Relaxed crystal structures

Er5TlGa2 (I4/mcm), relaxed in r2SCAN:
{"group": "I4/mcm", "cell": {"a": 7.63, "c": 14.065}, "sites": [["Er", "4c", 0, 0, 0], ["Er", "16l", 0.1659, 0.6659, 0.1438], ["Tl", "4a", 0, 0, 0.25], ["Ga", "8h", 0.375, 0.875, 0]]}

ErGa (Cmcm), relaxed in r2SCAN:
{"group": "Cmcm", "cell": {"a": 4.266, "b": 10.685, "c": 4.018}, "sites": [["Er", "4c", 0, 0.139, 0.25], ["Ga", "4c", 0, 0.4243, 0.25]]}

ErGa6 (P4/nbm), relaxed in r2SCAN:
{"group": "P4/nbm", "origin": 2, "cell": {"a": 5.9, "c": 7.463}, "sites": [["Er", "2c", 0.75, 0.25, 0], ["Ga", "4g", 0.25, 0.25, 0.1618], ["Ga", "8m", 0.5708, 0.4292, 0.3516]]}

ScGaB (P-3m1), relaxed in r2SCAN:
{"group": "P-3m1", "cell": {"a": 3.162, "c": 10.16}, "sites": [["Sc", "2c", 0, 0, 0.1666], ["B", "2d", "1/3", "2/3", -0.0022], ["Ga", "2d", "1/3", "2/3", 0.4013]]}

ScGaB (P-6m2), relaxed in r2SCAN:
{"group": "P-6m2", "cell": {"a": 3.154, "c": 10.489}, "sites": [["Sc", "2g", 0, 0, 0.1642], ["B", "1c", "1/3", "2/3", 0], ["B", "1e", "2/3", "1/3", 0], ["Ga", "2h", "1/3", "2/3", 0.3828]]}

MgTiGaB3 (P-3m1), relaxed in r2SCAN:
{"group": "P-3m1", "cell": {"a": 3.052, "c": 16.517}, "sites": [["B", "2d", "1/3", "2/3", -0.0001], ["Ti", "2c", 0, 0, 0.0966], ["B", "2d", "1/3", "2/3", 0.1932], ["B", "2d", "1/3", "2/3", 0.8056], ["Mg", "2c", 0, 0, 0.2987], ["Ga", "2d", "1/3", "2/3", 0.4368]]}

MgTiGa2B3 (P-3m1), relaxed in r2SCAN:
{"group": "P-3m1", "cell": {"a": 3.065, "c": 20.683}, "sites": [["B", "2d", "1/3", "2/3", 0], ["Ti", "2c", 0, 0, 0.0772], ["B", "2d", "1/3", "2/3", 0.1542], ["B", "2d", "1/3", "2/3", 0.8454], ["Mg", "2c", 0, 0, 0.2384], ["Ga", "2d", "1/3", "2/3", 0.3477], ["Ga", "2d", "1/3", "2/3", 0.5513]]}

MgTiGa2B3 (R-3m), relaxed in r2SCAN:
{"group": "R-3m", "cell": {"a": 3.069, "c": 61.545}, "sites": [["Mg", "6c", 0, 0, 0.08], ["Ti", "6c", 0, 0, 0.0259], ["Ga", "6c", 0, 0, 0.1835], ["Ga", "6c", 0, 0, 0.4501], ["B", "6c", 0, 0, 0.2813], ["B", "6c", 0, 0, 0.3333], ["B", "6c", 0, 0, 0.3851]]}

Mg2Ti2GaB5 (P-3m1), relaxed in r2SCAN:
{"group": "P-3m1", "cell": {"a": 3.047, "c": 28.029}, "sites": [["B", "2d", "1/3", "2/3", 0], ["Ti", "2c", 0, 0, 0.0574], ["B", "2d", "1/3", "2/3", 0.1146], ["B", "2d", "1/3", "2/3", 0.8854], ["Ti", "2c", 0, 0, 0.1719], ["B", "2d", "1/3", "2/3", 0.2286], ["B", "2d", "1/3", "2/3", 0.771], ["Mg", "2c", 0, 0, 0.2917], ["Ga", "2d", "1/3", "2/3", 0.373], ["Mg", "2d", "1/3", "2/3", 0.5464]]}

ScMgHfGaB5 (P-3m1), relaxed in r2SCAN:
{"group": "P-3m1", "cell": {"a": 3.139, "c": 23.808}, "sites": [["B", "2d", "1/3", "2/3", 0.0001], ["Hf", "2c", 0, 0, 0.0725], ["B", "2d", "1/3", "2/3", 0.146], ["B", "2d", "1/3", "2/3", 0.8541], ["Sc", "2c", 0, 0, 0.2203], ["B", "2d", "1/3", "2/3", 0.2924], ["B", "2d", "1/3", "2/3", 0.7072], ["Mg", "2c", 0, 0, 0.3623], ["Ga", "2d", "1/3", "2/3", 0.4581]]}

Sc2MgHfGa2B7 (R-3m), relaxed in r2SCAN:
{"group": "R-3m", "cell": {"a": 3.141, "c": 104.672}, "sites": [["Sc", "6c", 0, 0, 0.0168], ["Hf", "6c", 0, 0, 0.0504], ["Sc", "6c", 0, 0, 0.0839], ["Mg", "6c", 0, 0, 0.1163], ["Ga", "6c", 0, 0, 0.4714], ["Ga", "6c", 0, 0, 0.1763], ["B", "6c", 0, 0, 0.3333], ["B", "6c", 0, 0, 0.3671], ["B", "6c", 0, 0, 0.2996], ["B", "6c", 0, 0, 0.4004], ["B", "6c", 0, 0, 0.2663], ["B", "6c", 0, 0, 0.4337], ["B", "6c", 0, 0, 0.2328]]}

Sc5Mg2Hf2Ga4B16 (R-3m), relaxed in PBEsol:
{"group": "R-3m", "cell": {"a": 3.126, "c": 114.689}, "sites": [["Sc", "3a", 0, 0, 0], ["Sc", "6c", 0, 0, 0.0304], ["Hf", "6c", 0, 0, 0.0607], ["Sc", "6c", 0, 0, 0.0909], ["Mg", "6c", 0, 0, 0.1202], ["Ga", "6c", 0, 0, 0.4733], ["Ga", "6c", 0, 0, 0.1756], ["B", "6c", 0, 0, 0.3485], ["B", "6c", 0, 0, 0.3181], ["B", "6c", 0, 0, 0.3789], ["B", "6c", 0, 0, 0.2878], ["B", "6c", 0, 0, 0.409], ["B", "6c", 0, 0, 0.2577], ["B", "6c", 0, 0, 0.439], ["B", "6c", 0, 0, 0.2275]]}

Sc5Mg2Hf2Ga4B16 (R-3m), relaxed in r2SCAN:
{"group": "R-3m", "cell": {"a": 3.143, "c": 115.006}, "sites": [["Sc", "3a", 0, 0, 0], ["Hf", "6c", 0, 0, 0.0305], ["Sc", "6c", 0, 0, 0.061], ["Sc", "6c", 0, 0, 0.0916], ["Mg", "6c", 0, 0, 0.1211], ["Ga", "6c", 0, 0, 0.4741], ["Ga", "6c", 0, 0, 0.1753], ["B", "6c", 0, 0, 0.3487], ["B", "6c", 0, 0, 0.318], ["B", "6c", 0, 0, 0.379], ["B", "6c", 0, 0, 0.2877], ["B", "6c", 0, 0, 0.4097], ["B", "6c", 0, 0, 0.257], ["B", "6c", 0, 0, 0.44], ["B", "6c", 0, 0, 0.2266]]}

Sc5Mg2Hf2Ga4B16 (P-6m2), relaxed in r2SCAN:
{"group": "P-6m2", "cell": {"a": 3.138, "c": 38.907}, "sites": [["Sc", "1a", 0, 0, 0], ["Sc", "2g", 0, 0, 0.0907], ["Hf", "2g", 0, 0, 0.181], ["Sc", "2g", 0, 0, 0.2713], ["Mg", "2g", 0, 0, 0.358], ["Ga", "2h", "1/3", "2/3", 0.4169], ["Ga", "2i", "2/3", "1/3", 0.468], ["B", "2h", "1/3", "2/3", 0.0454], ["B", "2i", "2/3", "1/3", 0.0454], ["B", "2h", "1/3", "2/3", 0.1362], ["B", "2i", "2/3", "1/3", 0.1362], ["B", "2h", "1/3", "2/3", 0.2257], ["B", "2i", "2/3", "1/3", 0.2257], ["B", "2h", "1/3", "2/3", 0.3155], ["B", "2i", "2/3", "1/3", 0.3159]]}
